Relaxed surfaces of Sr10Ni5O19 (C2/m)

Miller indices refer to the conventional cell with roughly a = 13.0 Å, b = 3.7 Å, c = 19.1 Å, beta = 107.1°. A slab's termination, or an adsorbate's site, needn't be the most stable one. Unless it was free, the lattice is the bulk crystal's, which may come from another functional.

A (100) slab (10 Ni, 38 O and 20 Sr atoms, net moment 4.9 μB), relaxed in r2SCAN:
68
Lattice="3.7436 0 0 0 19.0981 0 0 0 25.4644" pbc="T T F"
O 0 0.005 7.688
O 0 3.837 7.719
O 0 7.635 7.727
O 0 11.457 7.727
Sr 1.872 1.952 7.893
Sr 1.872 5.733 7.904
Sr 1.872 9.509 7.916
Sr 1.872 13.21 7.901
O 0 15.259 7.856
Sr 1.872 17.353 7.865
Ni 0 0.038 9.624
O 0 1.885 9.592
Ni 0 3.841 9.636
O 1.872 3.803 9.614
O 0 5.73 9.622
Ni 0 7.617 9.643
O 1.872 7.657 9.621
O 0 9.578 9.623
Ni 0 15.279 9.645
O 0 17.134 9.608
O 1.872 19.057 9.598
Ni 0 11.426 9.653
O 1.872 11.513 9.651
O 0 13.424 9.664
Sr 1.872 1.943 11.387
Sr 1.872 5.724 11.401
Sr 1.872 9.497 11.393
Sr 1.872 13.242 11.443
Sr 1.872 17.335 11.405
O 0 15.291 11.463
O 0 0.024 11.554
O 0 3.823 11.559
O 0 7.628 11.572
O 0 11.443 11.601
O 1.872 1.92 13.893
O 1.872 5.724 13.905
O 1.872 9.524 13.911
O 1.872 17.203 13.863
O 1.872 13.355 14.001
Sr 0 15.404 14.022
Sr 0 0.05 14.072
Sr 0 3.823 14.063
Sr 0 7.604 14.078
Sr 0 11.31 14.06
O 0 1.89 15.843
Ni 1.872 1.931 15.821
O 1.872 3.818 15.842
Ni 1.872 5.707 15.829
Ni 1.872 9.509 15.84
Ni 1.872 13.366 15.82
O 1.872 15.222 15.8
O 0 17.132 15.813
Ni 1.872 17.22 15.812
O 1.872 19.068 15.841
O 0 5.744 15.851
O 1.872 7.663 15.873
O 0 9.589 15.867
O 1.872 11.512 15.856
Sr 0 0.038 17.548
Sr 0 3.814 17.561
Sr 0 7.596 17.572
Sr 0 11.292 17.599
O 1.872 13.386 17.608
Sr 0 15.436 17.563
O 1.872 1.912 17.737
O 1.872 5.71 17.746
O 1.872 17.188 17.737
O 1.872 9.542 17.777
